Relaxed structures from a DFT study of Mo(CH3NCH2) adsorbed on Mo(111)

They can include metastable forms and reference structures, such as a clean host or a free molecule. Learned potentials proposed many of the starting structures, and made any amorphous part.

A slab (C2H5Mo85N), relaxed in rev-vdW-DF2 with the first 42 atoms held:
93
Lattice="11.7814 0 0 -5.8907 10.203 0 0 0 27.5" pbc="T T F"
Mo 9.257 0.486 6
Mo 1.683 1.943 6
Mo 5.891 3.401 6
Mo -1.683 4.859 6
Mo 2.525 6.316 6
Mo 6.732 7.774 6
Mo -0.841 9.231 6
Mo 6.732 0.972 6.909
Mo -0.841 2.429 6.909
Mo 3.366 3.887 6.909
Mo 7.574 5.344 6.909
Mo 0 6.802 6.909
Mo 4.208 8.26 6.909
Mo -3.366 9.717 6.909
Mo 0 0 7.818
Mo 4.208 1.458 7.818
Mo 8.415 2.915 7.818
Mo 0.842 4.373 7.818
Mo 5.049 5.83 7.818
Mo -2.525 7.288 7.818
Mo 1.683 8.745 7.818
Mo 9.257 0.486 8.727
Mo 1.683 1.943 8.727
Mo 5.891 3.401 8.727
Mo -1.683 4.859 8.727
Mo 2.525 6.316 8.727
Mo 6.732 7.774 8.727
Mo -0.841 9.231 8.727
Mo 6.732 0.972 9.636
Mo -0.841 2.429 9.636
Mo 3.366 3.887 9.636
Mo 7.574 5.344 9.636
Mo 0 6.802 9.636
Mo 4.208 8.26 9.636
Mo -3.366 9.717 9.636
Mo 0 0 10.545
Mo 4.208 1.458 10.545
Mo 8.415 2.915 10.545
Mo 0.842 4.373 10.545
Mo 5.049 5.83 10.545
Mo -2.525 7.288 10.545
Mo 1.683 8.745 10.545
Mo 9.252 0.487 11.44
Mo 1.681 1.941 11.464
Mo 5.892 3.399 11.468
Mo -1.679 4.859 11.467
Mo 2.525 6.317 11.468
Mo 6.732 7.779 11.468
Mo -0.838 9.235 11.472
Mo 6.734 0.969 12.376
Mo -0.845 2.432 12.387
Mo 3.365 3.873 12.392
Mo 7.573 5.346 12.39
Mo -0.004 6.801 12.396
Mo 4.212 8.247 12.389
Mo -3.36 9.719 12.403
Mo 11.774 0.002 13.308
Mo 4.225 1.462 13.301
Mo 8.406 2.899 13.295
Mo 0.837 4.365 13.292
Mo 5.036 5.831 13.296
Mo -2.538 7.291 13.291
Mo 1.687 8.758 13.309
Mo 9.253 0.484 14.188
Mo 5.894 3.4 14.243
Mo 1.673 1.937 14.262
Mo -1.696 4.865 14.267
Mo 2.506 6.312 14.272
Mo 6.739 7.771 14.273
Mo -0.861 9.24 14.252
Mo 3.363 3.863 15.023
Mo 7.561 5.334 15.02
Mo -0.022 6.797 15.021
Mo -3.346 9.74 15.034
Mo -0.843 2.455 15.059
Mo 4.23 8.223 15.057
Mo 6.663 0.953 15.161
Mo -2.543 7.277 15.74
Mo 4.189 1.525 15.849
Mo 8.405 2.904 15.825
Mo 0.833 4.361 15.76
Mo 5.039 5.821 15.76
Mo 1.728 8.675 15.804
Mo 5.866 10.181 15.823
Mo 9.28 0.475 16.593
N 5.845 1.105 17.168
C 7.082 1.819 17.421
H 6.913 2.896 17.675
H -1.167 9.636 17.811
C 5.601 0.018 18.122
H 0.579 9.522 18.166
H 7.629 1.348 18.273
H 5.436 0.43 19.134

A slab (C2H5Mo85N), relaxed in rev-vdW-DF2 with the first 42 atoms held:
93
Lattice="11.7814 0 0 -5.8907 10.203 0 0 0 27.5" pbc="T T F"
Mo 9.257 0.486 6
Mo 1.683 1.943 6
Mo 5.891 3.401 6
Mo -1.683 4.859 6
Mo 2.525 6.316 6
Mo 6.732 7.774 6
Mo -0.841 9.231 6
Mo 6.732 0.972 6.909
Mo -0.841 2.429 6.909
Mo 3.366 3.887 6.909
Mo 7.574 5.344 6.909
Mo 0 6.802 6.909
Mo 4.208 8.26 6.909
Mo -3.366 9.717 6.909
Mo 0 0 7.818
Mo 4.208 1.458 7.818
Mo 8.415 2.915 7.818
Mo 0.842 4.373 7.818
Mo 5.049 5.83 7.818
Mo -2.525 7.288 7.818
Mo 1.683 8.745 7.818
Mo 9.257 0.486 8.727
Mo 1.683 1.943 8.727
Mo 5.891 3.401 8.727
Mo -1.683 4.859 8.727
Mo 2.525 6.316 8.727
Mo 6.732 7.774 8.727
Mo -0.841 9.231 8.727
Mo 6.732 0.972 9.636
Mo -0.841 2.429 9.636
Mo 3.366 3.887 9.636
Mo 7.574 5.344 9.636
Mo 0 6.802 9.636
Mo 4.208 8.26 9.636
Mo -3.366 9.717 9.636
Mo 0 0 10.545
Mo 4.208 1.458 10.545
Mo 8.415 2.915 10.545
Mo 0.842 4.373 10.545
Mo 5.049 5.83 10.545
Mo -2.525 7.288 10.545
Mo 1.683 8.745 10.545
Mo -0.84 9.229 11.436
Mo 9.254 0.482 11.469
Mo 1.679 1.943 11.464
Mo 5.898 3.404 11.469
Mo -1.685 4.858 11.465
Mo 2.524 6.322 11.473
Mo 6.733 7.775 11.471
Mo -3.37 9.71 12.329
Mo 6.728 0.973 12.395
Mo -0.844 2.419 12.395
Mo 3.37 3.89 12.389
Mo 7.57 5.34 12.401
Mo 0.007 6.792 12.386
Mo 4.212 8.261 12.415
Mo 0.009 0.003 13.308
Mo 4.193 1.448 13.276
Mo 8.412 2.899 13.3
Mo 0.826 4.373 13.295
Mo 5.039 5.835 13.295
Mo -2.517 7.296 13.301
Mo 1.67 8.749 13.324
Mo 1.708 1.948 14.234
Mo -0.865 9.243 14.182
Mo 9.264 0.468 14.28
Mo 5.876 3.397 14.28
Mo -1.705 4.853 14.275
Mo 2.534 6.319 14.284
Mo 6.725 7.776 14.274
Mo -0.833 2.41 15.024
Mo 3.357 3.885 15.021
Mo 7.56 5.334 15.025
Mo 6.729 0.979 15.072
Mo 0.018 6.763 15.053
Mo 4.228 8.277 15.052
Mo -3.434 9.706 15.067
Mo 5.045 5.828 15.744
Mo 0.028 0.05 15.819
Mo 8.415 2.893 15.761
Mo 0.822 4.361 15.759
Mo -2.471 7.249 15.809
Mo 1.617 8.726 15.826
Mo 4.202 1.511 15.851
Mo -0.966 9.242 16.611
C -3.724 10.024 17.3
N 3.495 0.404 17.565
H 1.367 0.571 17.612
H -3.902 9.122 17.921
C 3.668 0.946 18.921
H 4.669 1.393 19.022
H 2.912 1.725 19.128
H 3.559 0.15 19.681

A slab (C2H5Mo85N), relaxed in rev-vdW-DF2 with the first 42 atoms held:
93
Lattice="11.7814 0 0 -5.8907 10.203 0 0 0 27.5" pbc="T T F"
Mo 9.257 0.486 6
Mo 1.683 1.943 6
Mo 5.891 3.401 6
Mo -1.683 4.859 6
Mo 2.525 6.316 6
Mo 6.732 7.774 6
Mo -0.841 9.231 6
Mo 6.732 0.972 6.909
Mo -0.841 2.429 6.909
Mo 3.366 3.887 6.909
Mo 7.574 5.344 6.909
Mo 0 6.802 6.909
Mo 4.208 8.26 6.909
Mo -3.366 9.717 6.909
Mo 0 0 7.818
Mo 4.208 1.458 7.818
Mo 8.415 2.915 7.818
Mo 0.842 4.373 7.818
Mo 5.049 5.83 7.818
Mo -2.525 7.288 7.818
Mo 1.683 8.745 7.818
Mo 9.257 0.486 8.727
Mo 1.683 1.943 8.727
Mo 5.891 3.401 8.727
Mo -1.683 4.859 8.727
Mo 2.525 6.316 8.727
Mo 6.732 7.774 8.727
Mo -0.841 9.231 8.727
Mo 6.732 0.972 9.636
Mo -0.841 2.429 9.636
Mo 3.366 3.887 9.636
Mo 7.574 5.344 9.636
Mo 0 6.802 9.636
Mo 4.208 8.26 9.636
Mo -3.366 9.717 9.636
Mo 0 0 10.545
Mo 4.208 1.458 10.545
Mo 8.415 2.915 10.545
Mo 0.842 4.373 10.545
Mo 5.049 5.83 10.545
Mo -2.525 7.288 10.545
Mo 1.683 8.745 10.545
Mo 5.897 3.397 11.439
Mo 9.254 0.485 11.472
Mo 1.683 1.945 11.468
Mo -1.688 4.853 11.468
Mo 2.52 6.318 11.462
Mo 6.739 7.779 11.466
Mo -0.84 9.233 11.464
Mo 6.735 0.957 12.391
Mo -0.843 2.423 12.405
Mo 3.355 3.885 12.389
Mo 7.571 5.347 12.396
Mo 0.001 6.795 12.399
Mo 4.208 8.259 12.396
Mo -3.37 9.715 12.402
Mo 11.769 0 13.293
Mo 4.209 1.46 13.304
Mo 8.399 2.905 13.307
Mo 0.848 4.378 13.295
Mo 5.037 5.833 13.258
Mo -2.528 7.279 13.289
Mo 1.675 8.74 13.297
Mo 5.864 3.409 14.163
Mo 9.253 0.492 14.297
Mo 1.658 1.938 14.282
Mo -1.68 4.838 14.273
Mo 2.563 6.317 14.287
Mo 6.712 7.775 14.273
Mo -0.86 9.217 14.275
Mo -0.847 2.428 15.037
Mo 7.575 5.352 15.032
Mo -0.003 6.793 15.018
Mo 4.205 8.256 15.029
Mo -3.385 9.705 15.021
Mo 6.724 0.933 15.059
Mo 3.352 3.893 15.059
Mo -2.52 7.277 15.744
Mo 5.884 10.197 15.745
Mo 4.211 1.459 15.811
Mo 8.383 2.887 15.828
Mo 0.848 4.379 15.752
Mo 1.666 8.732 15.762
Mo 5.061 5.854 15.894
Mo 5.902 3.401 16.639
N 5.629 5.192 17.831
H 7.768 5.248 18.002
C 6.884 4.626 18.198
H 3.633 5.533 18.441
C 4.61 5.29 18.886
H 6.899 4.161 19.197
H 4.507 4.336 19.434
H 4.887 6.08 19.603

A slab (C2H5Mo85N), relaxed in rev-vdW-DF2 with the first 42 atoms held:
93
Lattice="11.7814 0 0 -5.8907 10.203 0 0 0 27.5" pbc="T T F"
Mo 9.257 0.486 6
Mo 1.683 1.943 6
Mo 5.891 3.401 6
Mo -1.683 4.859 6
Mo 2.525 6.316 6
Mo 6.732 7.774 6
Mo -0.841 9.231 6
Mo 6.732 0.972 6.909
Mo -0.841 2.429 6.909
Mo 3.366 3.887 6.909
Mo 7.574 5.344 6.909
Mo 0 6.802 6.909
Mo 4.208 8.26 6.909
Mo -3.366 9.717 6.909
Mo 0 0 7.818
Mo 4.208 1.458 7.818
Mo 8.415 2.915 7.818
Mo 0.842 4.373 7.818
Mo 5.049 5.83 7.818
Mo -2.525 7.288 7.818
Mo 1.683 8.745 7.818
Mo 9.257 0.486 8.727
Mo 1.683 1.943 8.727
Mo 5.891 3.401 8.727
Mo -1.683 4.859 8.727
Mo 2.525 6.316 8.727
Mo 6.732 7.774 8.727
Mo -0.841 9.231 8.727
Mo 6.732 0.972 9.636
Mo -0.841 2.429 9.636
Mo 3.366 3.887 9.636
Mo 7.574 5.344 9.636
Mo 0 6.802 9.636
Mo 4.208 8.26 9.636
Mo -3.366 9.717 9.636
Mo 0 0 10.545
Mo 4.208 1.458 10.545
Mo 8.415 2.915 10.545
Mo 0.842 4.373 10.545
Mo 5.049 5.83 10.545
Mo -2.525 7.288 10.545
Mo 1.683 8.745 10.545
Mo 2.52 6.312 11.435
Mo 9.255 0.485 11.464
Mo 1.688 1.948 11.472
Mo 5.887 3.397 11.477
Mo -1.682 4.86 11.466
Mo 6.733 7.77 11.46
Mo -0.839 9.235 11.465
Mo 6.727 0.974 12.405
Mo -0.848 2.425 12.396
Mo 3.374 3.878 12.363
Mo 7.574 5.337 12.391
Mo -0.006 6.798 12.383
Mo 4.21 8.259 12.384
Mo -3.367 9.718 12.389
Mo 4.193 1.465 13.312
Mo 8.411 2.915 13.291
Mo 0.848 4.375 13.308
Mo 5.04 5.819 13.296
Mo -2.518 7.29 13.291
Mo 1.681 8.739 13.318
Mo 5.884 10.188 13.288
Mo 2.536 6.306 14.171
Mo 9.252 0.495 14.277
Mo 1.667 1.965 14.28
Mo 5.854 3.411 14.304
Mo -1.688 4.854 14.276
Mo 6.722 7.755 14.256
Mo -0.845 9.242 14.267
Mo 6.722 0.987 15.027
Mo -0.856 2.412 15.024
Mo 7.587 5.348 15.021
Mo -3.379 9.715 15.01
Mo 3.349 3.814 15.142
Mo -0.029 6.816 15.055
Mo 4.207 8.282 15.057
Mo 8.409 2.909 15.742
Mo 4.211 1.36 15.789
Mo 0.737 4.425 15.815
Mo -2.534 7.303 15.76
Mo 1.679 8.716 15.825
Mo 5.885 10.184 15.754
Mo 5.149 5.917 15.85
Mo 2.585 6.202 16.587
N 3.027 4.142 17.319
H 5.124 4.593 17.535
C 4.084 5.016 17.741
H 1.528 2.786 17.968
C 2.431 3.287 18.355
H 3.147 2.501 18.665
H 4.055 5.299 18.81
H 2.162 3.88 19.247

A slab (C2H5Mo85N), relaxed in rev-vdW-DF2 with the first 42 atoms held:
93
Lattice="11.7814 0 0 -5.8907 10.203 0 0 0 27.5" pbc="T T F"
Mo 9.257 0.486 6
Mo 1.683 1.943 6
Mo 5.891 3.401 6
Mo -1.683 4.859 6
Mo 2.525 6.316 6
Mo 6.732 7.774 6
Mo -0.841 9.231 6
Mo 6.732 0.972 6.909
Mo -0.841 2.429 6.909
Mo 3.366 3.887 6.909
Mo 7.574 5.344 6.909
Mo 0 6.802 6.909
Mo 4.208 8.26 6.909
Mo -3.366 9.717 6.909
Mo 0 0 7.818
Mo 4.208 1.458 7.818
Mo 8.415 2.915 7.818
Mo 0.842 4.373 7.818
Mo 5.049 5.83 7.818
Mo -2.525 7.288 7.818
Mo 1.683 8.745 7.818
Mo 9.257 0.486 8.727
Mo 1.683 1.943 8.727
Mo 5.891 3.401 8.727
Mo -1.683 4.859 8.727
Mo 2.525 6.316 8.727
Mo 6.732 7.774 8.727
Mo -0.841 9.231 8.727
Mo 6.732 0.972 9.636
Mo -0.841 2.429 9.636
Mo 3.366 3.887 9.636
Mo 7.574 5.344 9.636
Mo 0 6.802 9.636
Mo 4.208 8.26 9.636
Mo -3.366 9.717 9.636
Mo 0 0 10.545
Mo 4.208 1.458 10.545
Mo 8.415 2.915 10.545
Mo 0.842 4.373 10.545
Mo 5.049 5.83 10.545
Mo -2.525 7.288 10.545
Mo 1.683 8.745 10.545
Mo 6.727 7.772 11.438
Mo 9.255 0.489 11.466
Mo 1.685 1.939 11.468
Mo 5.89 3.408 11.472
Mo -1.682 4.85 11.469
Mo 2.527 6.319 11.467
Mo -0.842 9.235 11.462
Mo 6.725 0.973 12.396
Mo -0.839 2.422 12.393
Mo 3.366 3.882 12.408
Mo 7.573 5.333 12.389
Mo 0.003 6.795 12.387
Mo 4.195 8.258 12.377
Mo -3.361 9.713 12.394
Mo 4.207 1.449 13.294
Mo 8.391 2.925 13.304
Mo 0.846 4.374 13.29
Mo 5.066 5.841 13.314
Mo -2.524 7.278 13.275
Mo 1.672 8.749 13.29
Mo 5.884 10.189 13.304
Mo -1.671 4.854 14.231
Mo 6.75 7.778 14.171
Mo 9.249 0.509 14.265
Mo 1.682 1.94 14.279
Mo 5.873 3.419 14.303
Mo 2.514 6.306 14.274
Mo -0.866 9.197 14.269
Mo 6.715 0.962 15.02
Mo -0.847 2.449 15.015
Mo 3.353 3.877 15.032
Mo -0.006 6.791 15.022
Mo 4.146 8.283 15.039
Mo 7.599 5.34 15.135
Mo -3.356 9.734 15.058
Mo 0.84 4.367 15.746
Mo 4.206 1.447 15.759
Mo 8.416 2.842 15.763
Mo 5.019 5.923 15.817
Mo 1.656 8.762 15.761
Mo 5.852 10.152 15.815
Mo -2.521 7.231 15.901
Mo 6.688 7.81 16.637
C -3.193 5.737 17.449
H 7.753 5.009 17.574
N -3.52 7.082 17.831
H -2.268 5.335 17.894
H -1.831 7.366 19.093
C -2.906 7.614 19.05
H -3.014 8.707 19.07
H -3.396 7.184 19.942
